Relaxed structures from a DFT study of these cases:
- Ge on In's site with added H near the interface of amorphous Al2O3 on amorphous In3GaZn2O8
- Ge on In's site near the interface of amorphous Al2O3 on amorphous In3GaZn2O8

They can include metastable forms and reference structures, such as a clean host or a free molecule. Learned potentials proposed many of the starting structures, and made any amorphous part.

A periodic cell (Al52Ga10GeHIn29O158Zn20, charge +2), relaxed in r2SCAN:
271
Lattice="11 0 0 0 11 0 0 0 26.1985" pbc="T T T"
O 7.529 9.483 0.231
O 0.329 10.071 0.2
In 8.242 3.523 0.392
In 2.551 3.753 0.638
O 5.544 7.156 0.629
Zn 6.943 0.245 0.822
Zn 3.597 0.355 0.773
O 9.221 5.183 1.019
In 9.388 9.124 1.05
Ga 5.72 5.263 1.05
In 3.468 7.459 1.099
O 5.968 3.198 1.159
O 1.317 7.739 1.161
O 3.843 5.222 1.429
In 0.079 6.044 1.4
Zn 0.044 2.454 1.612
O 9.181 2.248 1.717
O 3.26 9.687 1.728
O 3.277 2.054 1.922
Zn 1.326 9.719 1.946
O 1.035 3.994 2.283
O 5.827 0.134 2.431
O 9.406 7.514 2.385
O 0.853 0.808 2.545
O 8.809 10.555 2.524
Zn 8.441 5.749 2.705
In 5.304 2.147 2.801
O 6.51 5.619 2.768
O 3.918 7.277 3.172
Ga 10.292 0.131 3.435
Zn 4.06 5.194 3.425
Ga 2.308 1.564 3.473
Zn 8.836 2.756 3.521
O 0.527 6.527 3.611
O 0.185 9.461 3.597
In 4.25 9.482 3.556
O 7.132 1.999 3.951
O 9.406 4.52 4.029
Ga 10.155 7.758 4.083
In 7.229 10.721 4.113
O 4.666 3.542 4.241
O 6.106 8.957 4.242
O 3.538 0.406 4.27
In 0.606 4.456 4.32
Zn 2.273 7.138 4.263
In 6.347 6.9 4.517
O 10.047 1.524 4.579
O 2.594 5.301 4.838
O 1.731 2.583 4.91
O 8.486 7.122 4.973
O 2.836 8.776 5.18
Zn 1.079 9.546 5.347
O 8.815 10.162 5.503
In 6.296 2.913 5.642
O 6.806 5.027 5.766
O 10.783 8.112 5.888
Zn 4.321 0.522 6.015
O 6.347 0.519 5.995
In 8.92 5.026 6.055
O 4.955 6.902 6.1
In 3.128 3.865 6.157
O 0.066 4.846 6.338
In 9.185 1.007 6.403
Zn 1.08 1.646 6.548
O 4.51 2.375 6.641
O 8.117 2.944 6.739
In 8.802 8.4 6.754
O 0.963 10.706 6.847
In 3.771 8.249 7.029
Zn 0.333 6.586 7.056
Zn 5.729 5.611 7.282
O 10.498 2.06 7.597
O 4.285 10.286 7.572
O 9.302 6.458 7.667
O 2.113 2.822 7.757
O 7.082 8.75 7.842
O 1.695 7.798 7.877
In 6.43 10.753 7.973
O 4.153 4.704 8.107
Ga 0.833 9.483 8.187
O 8.422 0.408 8.347
In 4.06 2.593 8.701
In 8.088 2.501 8.787
O 6.071 1.774 8.925
O 10.122 9.164 8.879
O 6.538 5.804 9.04
In 0.422 3.15 9.079
O 4.255 7.918 9.12
Zn 8.54 5.629 9.245
In 6.478 7.901 9.648
O 9.372 3.915 9.685
In 3.908 10.064 9.714
O 1.776 9.754 9.775
Zn 2.211 7.619 9.86
O 3.377 1.096 9.998
In 4.616 5.409 10.084
In 9.41 10.994 10.148
O 6.006 9.975 10.198
O 10.875 1.441 10.371
O 1.893 3.89 10.376
Ga 10.092 8.011 10.39
O 8.431 7.191 10.499
Zn 1.553 0.558 10.588
O 0.511 6.909 10.629
O 4.679 3.389 10.741
O 8.053 1.593 10.854
Zn 6.05 1.877 10.902
O 3.196 6.585 11.261
Ga 3.015 2.84 11.546
O 5.738 6.629 11.505
O 9.89 9.496 11.565
In 9.303 2.92 11.825
O 3.652 9.261 11.844
In 1.441 5.405 11.909
Zn 7.755 6.389 12.213
Zn 5.605 10.326 12.188
O 2.14 1.364 12.28
O 10.878 4.022 12.404
Ge 4.444 7.61 12.359
O 7.883 4.473 12.533
O 5.438 1.157 12.567
O 2.976 4.169 12.817
H 5.514 3.82 13.027
O 5.861 8.636 12.959
O 10.048 1.419 13.32
Ga 9.902 8.946 13.331
O 8.545 7.661 13.497
Ga 0.876 1.432 13.587
In 2.447 9.414 13.579
O 0.616 8.33 13.714
O 3.528 7.455 13.863
O 5.63 3.694 13.983
O 0.923 5.647 14.043
Al 10.982 4.192 14.143
Ga 6.056 1.604 14.233
Al 7.623 4.141 14.251
O 7.72 2.379 14.515
Zn 3.722 4.36 14.48
O 1.373 10.925 14.515
In 7.072 8.691 14.629
O 0.982 2.87 14.728
O 9.425 9.921 14.841
O 6.503 10.725 14.753
O 9.421 4.512 14.91
Al 0.715 7.076 14.967
In 9.188 1.052 15.253
O 7.223 5.593 15.298
O 3.082 9.33 15.61
O 10.163 7.244 15.831
Al 3.683 7.614 15.822
O 4.063 5.753 15.864
Al 8.923 5.952 15.889
O 5.628 7.68 15.93
O 5.295 1.595 15.988
O 1.953 6.901 16.166
Al 1.871 10.497 16.237
O 3.029 3.535 16.272
Al 9.758 8.957 16.337
Al 5.771 5.856 16.383
Al 6.224 0.126 16.468
Al 1.229 2.637 16.517
O 8.055 8.486 16.611
O 10.405 2.085 16.688
Al 2.342 5.206 16.695
O 2.073 1.129 16.84
O 7.934 0.38 16.892
O 0.314 9.701 16.899
Al 4.547 2.869 16.987
O 0.645 4.341 16.973
O 5.745 4.179 17.186
Al 9.791 3.59 17.422
O 5.498 9.824 17.383
O 8.881 5.152 17.459
Al 6.533 8.257 17.502
O 3.863 7.741 17.844
O 8.055 2.893 17.854
O 6.629 6.404 17.944
Al 7.27 4.465 18.101
O 2.611 10.24 18.147
Al 7.949 1.256 18.419
O 2.539 5.315 18.437
Al 4.098 9.388 18.358
O 4.187 2.047 18.47
Al 0.845 9.631 18.647
Al 2.531 1.122 18.703
O 1.431 2.598 18.743
Al 2.716 6.971 18.953
O 6.448 0.621 19.128
Al 1.115 4.39 19.118
O 1.333 8.014 19.144
O 10.219 3.518 19.192
O 6.812 8.546 19.247
O 10.154 9.12 19.243
O 9.354 0.913 19.42
O 0.035 5.775 19.435
O 0.832 0.233 19.517
Al 10.907 1.868 19.537
Al 7.209 6.815 19.7
O 7.506 4.777 19.853
Al 10.665 7.462 19.902
Al 5.059 1.566 19.977
Al 9.433 5.067 19.978
O 8.924 6.839 20.025
O 4.518 9.373 20.137
Al 6.364 9.998 20.302
Al 9.471 10.355 20.271
O 3.338 0.884 20.394
O 3.422 6.795 20.549
O 1.834 4.323 20.896
O 5.918 6.409 20.867
O 5.909 2.858 20.959
O 7.959 10.23 21.067
O 0.462 1.918 21.257
Al 6.111 4.657 21.33
Al 4.814 7.78 21.308
O 5.562 0.389 21.373
Al 0.962 0.204 21.461
O 2.069 9.829 21.533
Al 3.782 10.493 21.489
O 9.828 4.652 21.643
O 0.141 7.447 21.616
Al 2.93 5.516 21.651
O 10.42 10.411 21.725
O 6.153 8.812 21.959
Al 1.367 3.111 22.099
O 4.348 4.591 22.205
Al 6.49 1.7 22.309
Al 1.684 8.172 22.392
Al 0.095 5.777 22.54
O 3.609 8.287 22.584
O 8.153 2.297 22.688
Al 7.538 9.592 22.664
O 7.164 4.866 22.827
O 1.871 6.319 22.808
O 2.755 2.425 23.005
Al 8.795 4.093 22.976
O 0.628 4.062 23.335
O 3.969 10.926 23.293
O 1.006 0.431 23.421
Al 10.435 10.011 23.428
Al 4.125 3.42 23.522
O 8.96 8.912 23.471
O 7.005 0.096 23.569
O 5.569 2.405 23.688
O 9.802 5.897 23.78
Al 2.638 0.871 23.883
O 0.725 8.817 23.859
O 4.97 6.431 24.079
Al 6.521 5.762 24.239
Al 4.106 7.899 24.215
Al 8.516 1.502 24.263
Al 9.213 7.387 24.422
Al 5.389 10.797 24.361
O 9.817 0.331 24.562
O 9.319 3.364 24.601
O 7.518 7.118 24.845
O 5.345 9.091 24.819
Al 0.045 3.861 24.963
O 3.985 3.397 25.304
O 2.78 8.036 25.348
Al 0.511 0.616 25.362
O 2.327 0.623 25.558
Al 5.662 2.588 25.596
O 6.563 4.602 25.578
Al 0.99 8.409 25.621
O 7.438 1.787 25.66
O 5.163 0.768 25.834
O 10.236 7.766 25.802
Al 6.508 8.209 25.831
O 0.44 2.342 25.859
O 0.993 4.963 25.97

A periodic cell (Al52Ga10GeHIn29O158Zn20, charge +2), relaxed in r2SCAN:
271
Lattice="11 0 0 0 11 0 0 0 26.1985" pbc="T T T"
O 0.332 10.076 0.217
O 7.536 9.481 0.253
In 8.258 3.524 0.375
In 2.553 3.764 0.633
O 5.556 7.157 0.63
Zn 6.918 0.237 0.818
Zn 3.585 0.356 0.772
O 9.222 5.192 1.017
Ga 5.731 5.267 1.052
In 3.484 7.466 1.111
In 9.398 9.134 1.072
O 5.969 3.204 1.157
O 1.332 7.744 1.178
O 3.851 5.228 1.428
In 0.083 6.052 1.4
Zn 0.052 2.468 1.609
O 9.189 2.256 1.711
O 3.269 9.691 1.744
O 3.285 2.056 1.917
Zn 1.334 9.728 1.96
O 1.039 4.011 2.284
O 5.832 0.131 2.45
O 9.424 7.52 2.409
O 0.855 0.826 2.554
O 8.834 10.548 2.57
Zn 8.44 5.761 2.699
In 5.318 2.148 2.794
O 6.512 5.631 2.777
O 3.959 7.278 3.186
Zn 4.092 5.193 3.42
Ga 10.312 0.154 3.471
Ga 2.319 1.577 3.469
Zn 8.856 2.777 3.512
O 0.549 6.542 3.629
O 0.214 9.482 3.628
In 4.283 9.499 3.564
O 7.154 2.016 3.939
O 9.418 4.545 4.026
Ga 10.179 7.771 4.106
In 7.254 10.736 4.128
O 4.669 3.532 4.232
O 3.506 0.394 4.29
In 0.618 4.469 4.325
Zn 2.299 7.148 4.255
O 6.134 8.966 4.259
In 6.366 6.913 4.549
O 10.034 1.546 4.603
O 2.628 5.322 4.844
O 1.748 2.603 4.901
O 8.51 7.16 5.013
O 2.912 8.744 5.205
Zn 1.154 9.54 5.351
In 6.299 2.918 5.622
O 8.795 10.225 5.597
O 6.812 5.027 5.719
O 10.82 8.146 5.904
Zn 4.27 0.55 6.042
O 6.302 0.561 5.953
In 8.92 5.064 6.048
In 3.129 3.891 6.169
O 0.058 4.864 6.339
O 5.147 6.968 6.278
In 9.139 1.116 6.454
Zn 1.16 1.605 6.521
O 4.511 2.41 6.661
O 8.106 3.007 6.797
In 8.841 8.453 6.791
O 1.258 10.674 6.866
Zn 0.357 6.603 7.051
In 3.823 8.271 7.072
Zn 5.807 5.512 7.336
O 10.621 1.89 7.596
O 4.324 10.313 7.618
O 2.092 2.877 7.743
O 9.317 6.504 7.674
O 1.734 7.789 7.895
In 6.422 10.828 7.924
O 7.154 8.834 7.971
O 4.125 4.755 8.119
Ga 0.906 9.511 8.207
O 8.315 0.601 8.369
In 3.963 2.586 8.72
O 10.144 9.232 8.815
In 7.756 2.788 8.88
O 5.918 1.709 8.976
O 6.733 4.992 9.031
In 0.361 3.1 9.071
Zn 8.619 5.616 9.229
O 4.338 7.993 9.161
O 9.413 3.885 9.694
In 6.464 8.082 9.747
Zn 2.171 7.588 9.843
O 1.802 9.692 9.845
In 3.954 10.108 9.803
O 3.267 1.065 9.982
In 9.304 0.091 10.096
In 4.722 5.289 10.072
Ga 10.076 8.09 10.328
O 10.825 1.433 10.432
O 1.82 3.845 10.391
O 8.402 7.214 10.451
O 6.016 10.042 10.477
Zn 1.487 0.522 10.623
O 0.431 6.916 10.623
O 4.583 3.322 10.744
O 7.938 1.658 10.877
Zn 5.933 1.77 10.964
O 3.136 6.524 11.201
O 5.692 6.711 11.315
O 9.854 9.562 11.506
Ga 2.951 2.848 11.601
In 9.296 2.831 11.863
In 1.346 5.362 11.877
O 3.732 9.245 11.936
Zn 8.21 6.265 12.183
Ge 4.316 7.51 12.246
O 2.119 1.338 12.304
O 10.848 3.947 12.446
H 6.694 8.127 12.406
O 7.984 4.482 12.574
Zn 5.639 10.367 12.598
O 5.281 1.22 12.675
O 2.879 4.191 12.855
O 5.973 8.436 12.969
O 10.054 1.305 13.326
Ga 9.942 9.062 13.293
O 8.585 7.751 13.362
Ga 0.876 1.41 13.625
In 2.462 9.406 13.605
O 0.62 8.36 13.699
O 3.583 7.393 13.835
O 0.802 5.68 13.98
Ga 5.897 2.018 14.197
O 5.703 3.869 14.209
Al 10.965 4.172 14.178
Al 7.539 4.183 14.271
Zn 3.901 4.529 14.346
O 7.717 2.376 14.414
O 1.39 10.902 14.544
O 6.382 10.475 14.613
O 0.956 2.848 14.753
In 7.21 8.564 14.755
Al 0.699 7.082 14.943
O 9.407 9.89 14.869
O 9.429 4.444 15.014
In 9.151 1.074 15.241
O 7.308 5.699 15.332
O 3.108 9.299 15.609
O 10.158 7.233 15.831
O 5.242 1.555 15.907
O 4.092 5.76 15.904
Al 3.707 7.592 15.862
Al 8.984 5.891 15.979
O 5.657 7.671 15.965
O 1.962 6.866 16.11
Al 6.141 0.054 16.267
O 3.022 3.524 16.281
Al 1.899 10.476 16.259
Al 5.812 5.833 16.403
Al 9.792 8.943 16.374
Al 1.256 2.627 16.534
O 10.407 2.034 16.707
Al 2.373 5.178 16.678
O 8.102 8.489 16.719
O 7.819 0.385 16.781
O 2.095 1.111 16.84
Al 4.548 2.857 16.948
O 0.346 9.671 16.907
O 0.638 4.325 16.988
O 5.767 4.156 17.203
Al 9.788 3.544 17.423
O 5.503 9.831 17.374
O 8.892 5.121 17.548
Al 6.537 8.257 17.546
O 8.052 2.85 17.846
O 3.862 7.743 17.848
O 6.632 6.395 17.977
Al 7.269 4.415 18.144
O 2.623 10.222 18.146
Al 7.913 1.192 18.357
O 4.22 2.02 18.441
O 2.539 5.313 18.426
Al 4.118 9.39 18.372
Al 2.554 1.116 18.692
O 1.437 2.577 18.729
Al 0.86 9.61 18.661
Al 2.728 6.957 18.962
Al 1.116 4.374 19.097
O 6.467 0.584 19.176
O 10.219 3.485 19.197
O 1.342 7.994 19.154
O 10.161 9.094 19.238
O 9.345 0.855 19.348
O 6.805 8.539 19.283
O 0.038 5.754 19.442
O 0.837 0.211 19.515
Al 10.9 1.834 19.511
Al 7.212 6.801 19.719
O 7.503 4.746 19.885
Al 10.669 7.44 19.91
Al 5.073 1.549 19.966
Al 9.437 5.043 19.972
O 8.927 6.818 20.034
O 4.522 9.365 20.151
Al 6.369 9.999 20.328
Al 9.466 10.331 20.261
O 3.353 0.875 20.378
O 3.439 6.78 20.554
O 1.845 4.304 20.882
O 5.928 6.4 20.892
O 5.9 2.847 20.959
O 7.968 10.217 21.089
O 0.455 1.901 21.24
Al 6.113 4.646 21.339
Al 4.822 7.771 21.326
O 5.555 0.38 21.399
Al 0.957 0.191 21.45
O 2.073 9.825 21.538
Al 3.785 10.491 21.494
Al 2.933 5.499 21.648
O 0.144 7.441 21.622
O 9.823 4.646 21.65
O 10.42 10.394 21.716
O 6.154 8.809 21.985
Al 1.364 3.095 22.082
O 4.35 4.579 22.213
Al 6.481 1.698 22.302
Al 1.689 8.16 22.399
Al 0.099 5.768 22.543
O 3.608 8.278 22.593
O 8.149 2.272 22.686
Al 7.549 9.577 22.682
O 7.169 4.846 22.836
O 1.877 6.306 22.802
O 2.752 2.405 22.994
Al 8.788 4.051 22.964
O 0.638 4.048 23.325
O 3.962 10.913 23.305
O 0.992 0.419 23.42
Al 10.45 10.009 23.427
Al 4.119 3.4 23.519
O 8.976 8.905 23.485
O 7.021 0.085 23.594
O 5.567 2.389 23.692
O 9.843 5.899 23.808
Al 2.625 0.856 23.88
O 0.733 8.809 23.869
O 4.988 6.437 24.077
Al 6.535 5.76 24.239
Al 4.116 7.899 24.223
Al 8.485 1.454 24.259
Al 9.236 7.384 24.439
Al 5.389 10.797 24.365
O 9.813 0.319 24.57
O 9.318 3.362 24.594
O 5.355 9.092 24.829
O 7.535 7.115 24.85
Al 0.042 3.872 24.951
O 3.984 3.392 25.3
Al 0.5 0.621 25.37
O 2.791 8.038 25.36
O 2.318 0.621 25.557
Al 5.663 2.591 25.599
O 6.568 4.601 25.579
Al 1 8.413 25.634
O 7.433 1.784 25.666
O 5.162 0.765 25.843
O 10.247 7.769 25.829
Al 6.523 8.207 25.834
O 0.438 2.351 25.856
O 0.995 4.967 25.966

A periodic cell (Al52Ga10GeHIn29O158Zn20, charge +2), relaxed in r2SCAN:
271
Lattice="11 0 0 0 11 0 0 0 26.1985" pbc="T T T"
O 0.358 10.127 0.212
In 8.298 3.512 0.315
O 7.538 9.463 0.258
In 2.546 3.781 0.595
O 5.583 7.126 0.606
Zn 6.886 0.21 0.821
Zn 3.563 0.387 0.77
Ga 5.744 5.242 1.046
O 9.255 5.19 0.995
In 3.512 7.471 1.099
In 9.405 9.162 1.097
O 5.973 3.2 1.152
O 1.362 7.783 1.192
O 3.862 5.23 1.415
In 0.103 6.09 1.413
Zn 0.055 2.526 1.559
O 9.198 2.262 1.693
O 3.29 9.715 1.731
O 3.299 2.089 1.905
Zn 1.353 9.751 1.956
O 1.052 4.035 2.286
O 9.424 7.534 2.433
O 5.838 0.128 2.468
O 0.868 0.866 2.515
O 8.846 10.564 2.584
Zn 8.455 5.756 2.669
In 5.323 2.155 2.793
O 6.527 5.635 2.779
O 3.983 7.3 3.168
Ga 10.346 0.195 3.43
Ga 2.323 1.609 3.443
Zn 4.117 5.219 3.4
Zn 8.873 2.802 3.487
In 4.317 9.527 3.544
O 0.562 6.574 3.637
O 0.232 9.52 3.639
O 7.17 2.043 3.904
O 9.429 4.566 4.019
Ga 10.185 7.794 4.128
In 7.286 10.75 4.134
O 4.685 3.556 4.229
Zn 2.32 7.178 4.232
O 3.514 0.426 4.267
In 0.633 4.489 4.315
O 6.154 8.979 4.274
O 10.035 1.554 4.583
In 6.411 6.925 4.556
O 2.65 5.353 4.829
O 1.766 2.61 4.894
O 8.535 7.186 5.054
O 2.946 8.766 5.187
Zn 1.185 9.564 5.359
In 6.352 2.945 5.599
O 6.841 5.04 5.739
O 8.758 10.231 5.678
O 6.31 0.608 5.898
O 10.845 8.178 5.92
Zn 4.293 0.621 6.001
In 3.167 3.893 6.106
In 8.949 5.069 6.055
O 0.084 4.873 6.322
O 5.213 6.983 6.303
In 9.216 1.131 6.46
Zn 1.255 1.595 6.546
O 4.568 2.469 6.663
O 8.154 3.002 6.784
In 8.868 8.454 6.859
O 1.339 10.659 6.906
Zn 0.386 6.611 7.022
In 3.888 8.3 7.042
Zn 5.837 5.508 7.367
O 4.389 10.346 7.529
O 10.702 1.9 7.58
O 2.146 2.936 7.715
O 9.361 6.498 7.685
In 6.508 10.847 7.829
O 1.807 7.769 7.861
O 7.192 8.866 8.088
O 4.182 4.824 8.223
Ga 0.966 9.474 8.231
O 8.377 0.616 8.374
In 4.005 2.666 8.719
O 10.213 9.202 8.827
O 5.931 1.672 8.939
In 7.776 2.783 8.874
O 6.823 4.886 9.029
In 0.403 3.106 9.075
O 4.357 8.108 9.191
Zn 8.668 5.617 9.255
In 4.02 10.245 9.648
O 9.456 3.873 9.684
Zn 2.375 7.365 9.7
O 3.241 1.134 9.939
In 6.498 8.21 9.925
O 1.88 9.714 9.856
In 9.332 0.083 10.121
In 4.924 5.212 10.173
Ga 10.159 8.053 10.346
O 10.842 1.436 10.413
O 1.87 3.829 10.389
O 8.458 7.227 10.429
O 5.96 10.166 10.549
Zn 1.492 0.54 10.612
O 0.587 6.933 10.595
O 4.649 3.26 10.775
O 7.959 1.65 10.87
Zn 5.967 1.67 10.945
O 3.293 6.454 11.209
H 2.585 9.117 11.211
O 5.841 6.672 11.379
O 9.89 9.535 11.509
Ga 2.989 2.806 11.597
In 9.27 2.898 11.839
In 1.403 5.349 11.887
O 3.349 9.152 11.855
Zn 7.901 6.352 12.146
O 2.123 1.311 12.307
Ge 4.361 7.473 12.336
O 10.852 3.979 12.409
O 7.918 4.511 12.53
O 5.261 1.241 12.69
Zn 5.717 10.424 12.682
O 2.893 4.144 12.852
O 5.645 8.56 12.946
O 10.033 1.36 13.3
Ga 9.868 9.029 13.301
O 8.508 7.741 13.369
Ga 0.854 1.402 13.608
O 0.549 8.311 13.713
In 2.375 9.346 13.713
O 3.455 7.345 13.856
O 0.85 5.64 14.007
Al 10.937 4.17 14.145
Ga 5.875 2.05 14.207
O 5.669 3.892 14.224
Al 7.52 4.203 14.236
O 7.694 2.398 14.415
Zn 3.841 4.486 14.386
In 7.006 8.453 14.616
O 6.473 10.479 14.613
O 1.358 10.911 14.576
O 0.924 2.845 14.741
O 9.452 9.94 14.846
O 9.392 4.489 14.938
Al 0.66 7.04 14.96
In 9.123 1.071 15.215
O 7.253 5.709 15.312
O 3.057 9.281 15.67
O 10.12 7.224 15.83
O 5.24 1.533 15.912
O 4.035 5.731 15.932
Al 8.934 5.9 15.948
Al 3.642 7.559 15.899
O 5.575 7.638 15.964
O 1.906 6.849 16.156
Al 6.17 0.034 16.259
O 2.992 3.494 16.286
Al 9.729 8.949 16.319
Al 1.838 10.473 16.299
Al 5.765 5.802 16.404
Al 1.207 2.614 16.516
O 8.031 8.479 16.607
O 10.369 2.044 16.698
Al 2.334 5.153 16.698
O 7.829 0.377 16.802
O 2.038 1.107 16.874
O 0.287 9.659 16.934
Al 4.522 2.825 16.953
O 0.614 4.301 17.023
O 5.737 4.133 17.213
O 5.479 9.821 17.352
Al 9.759 3.531 17.459
O 8.857 5.098 17.505
Al 6.52 8.252 17.506
O 8.027 2.834 17.877
O 3.829 7.734 17.86
O 6.612 6.381 17.963
Al 7.25 4.403 18.138
O 2.586 10.21 18.168
Al 7.899 1.176 18.375
O 4.186 1.988 18.445
O 2.515 5.298 18.443
Al 4.096 9.386 18.362
Al 2.514 1.1 18.715
Al 0.816 9.59 18.681
O 1.407 2.563 18.784
Al 2.699 6.947 18.968
Al 1.098 4.36 19.116
O 6.448 0.557 19.189
O 10.179 3.477 19.238
O 1.311 7.975 19.173
O 6.805 8.534 19.25
O 10.137 9.078 19.289
O 9.323 0.852 19.382
O 0.805 0.196 19.545
Al 10.876 1.828 19.548
O 0.013 5.731 19.488
Al 7.197 6.8 19.697
O 7.49 4.727 19.884
Al 10.649 7.425 19.938
Al 5.042 1.512 19.959
Al 9.413 5.032 20.029
O 8.903 6.803 20.054
O 4.517 9.349 20.145
Al 6.363 9.972 20.326
Al 9.456 10.329 20.292
O 3.335 0.843 20.396
O 3.433 6.772 20.55
O 5.878 2.824 20.937
O 1.843 4.296 20.887
O 5.916 6.384 20.868
O 7.954 10.197 21.106
O 0.432 1.896 21.275
Al 6.093 4.633 21.311
Al 4.816 7.753 21.311
O 5.537 0.347 21.416
Al 0.941 0.184 21.472
Al 3.766 10.447 21.514
Al 2.939 5.486 21.639
O 0.136 7.417 21.649
O 2.047 9.81 21.553
O 9.769 4.665 21.732
O 10.402 10.396 21.752
O 6.162 8.767 21.969
Al 1.38 3.083 22.088
O 4.353 4.56 22.197
Al 6.43 1.684 22.266
Al 1.688 8.152 22.41
Al 0.143 5.759 22.574
O 3.624 8.303 22.581
O 8.12 2.158 22.677
Al 7.558 9.508 22.683
O 7.151 4.785 22.813
O 1.922 6.32 22.8
Al 8.709 3.884 22.911
O 2.772 2.382 22.974
O 0.695 4.066 23.315
O 3.945 10.891 23.332
O 0.986 0.415 23.445
Al 4.125 3.386 23.508
O 8.996 8.867 23.497
Al 10.462 9.994 23.456
O 7.027 0.002 23.635
O 5.566 2.358 23.682
Al 2.62 0.863 23.892
O 0.745 8.8 23.886
O 10.107 5.935 23.996
O 5.02 6.432 24.037
Al 8.367 1.263 24.239
Al 6.554 5.728 24.22
Al 4.128 7.881 24.207
Al 5.373 10.762 24.381
Al 9.3 7.372 24.486
O 9.795 0.295 24.583
O 9.282 3.462 24.553
O 7.581 7.07 24.834
O 5.375 9.058 24.824
Al 10.975 4.083 24.907
O 3.998 3.398 25.284
Al 0.475 0.706 25.367
O 2.813 8.045 25.356
O 2.298 0.735 25.576
Al 5.667 2.59 25.598
O 6.571 4.571 25.56
O 7.427 1.758 25.66
Al 1.022 8.445 25.652
O 5.157 0.752 25.846
O 0.379 2.459 25.805
Al 6.556 8.172 25.815
O 10.258 7.825 25.889
O 1.035 5.041 25.98
